Relaxed surfaces of PbOSr3 (Pm-3m)

Miller indices refer to the conventional cell with roughly a = 5.1 Å. A slab's termination, or an adsorbate's site, needn't be the most stable one. Unless it was free, the lattice is the bulk crystal's, which may come from another functional.

A (110) slab (4 O, 4 Pb and 12 Sr atoms), relaxed in r2SCAN+rVV10:
20
Lattice="5.1402 0 0 0 7.2693 0 0 0 29.9385" pbc="T T F"
Sr 2.57 2.171 8.084
Sr 0 7.13 9.465
O 2.57 0.215 9.556
Pb 0 3.495 9.639
Sr 2.57 5.324 11.076
Sr 2.57 1.659 11.539
Pb 0 7.201 13.14
Sr 0 3.626 13.165
O 2.57 3.631 13.175
Sr 2.57 5.53 14.826
Sr 2.57 1.895 15.113
Pb 0 3.566 16.799
Sr 0 7.26 16.774
O 2.57 7.266 16.764
Sr 2.57 5.294 18.399
Sr 2.57 1.689 18.863
Pb 0 7.129 20.299
O 2.57 3.849 20.383
Sr 0 3.496 20.473
Sr 2.57 5.806 21.855

A (211) slab (6 O, 6 Pb and 18 Sr atoms), relaxed in r2SCAN+rVV10:
30
Lattice="7.2693 0 0 0 8.903 0 0 0 27.9908" pbc="T T F"
Sr 7.228 0.077 7.367
Sr 3.521 2.608 8.845
Pb 7.144 3.045 8.832
O 7.142 7.439 9
Sr 5.366 5.996 9.647
Sr 1.63 5.98 9.679
O 3.509 4.393 10.709
Sr 7.125 0.033 10.886
Pb 3.494 8.849 10.911
Sr 1.683 3.011 11.934
Sr 5.343 3.031 11.933
Pb 7.14 5.934 12.947
Sr 3.51 5.968 12.857
O 7.138 1.528 13.008
Sr 5.312 0.008 13.996
Sr 1.678 8.895 13.995
Pb 3.506 2.969 15.044
O 3.504 7.375 14.983
Sr 7.144 2.935 15.133
Sr 1.709 5.872 16.058
Sr 5.317 5.892 16.057
Pb 7.129 0.054 17.08
Sr 3.49 8.87 17.104
O 7.143 4.51 17.281
Sr 1.731 2.907 18.344
Sr 5.265 2.923 18.312
O 3.507 1.464 18.991
Sr 7.156 6.295 19.146
Pb 3.51 5.858 19.159
Sr 3.594 8.826 20.623

A (100) slab (3 O, 3 Pb and 9 Sr atoms), relaxed in r2SCAN+rVV10 with the first 5 atoms held:
15
Lattice="5.1402 0 0 0 5.1402 0 0 0 28.2504" pbc="T T F"
Pb 0 0 12.84
Sr 2.57 2.57 12.84
Sr 2.57 0 15.41
Sr 0 2.57 15.41
O 2.57 2.57 15.41
Sr 2.57 2.57 7.531
Pb 0 0 7.92
Sr 2.57 0 10.249
Sr 0 2.57 10.249
O 2.57 2.57 10.275
Pb 0 0 18.039
Sr 2.57 2.57 17.99
O 2.57 2.57 20.425
Sr 2.57 0 20.609
Sr 0 2.57 20.609
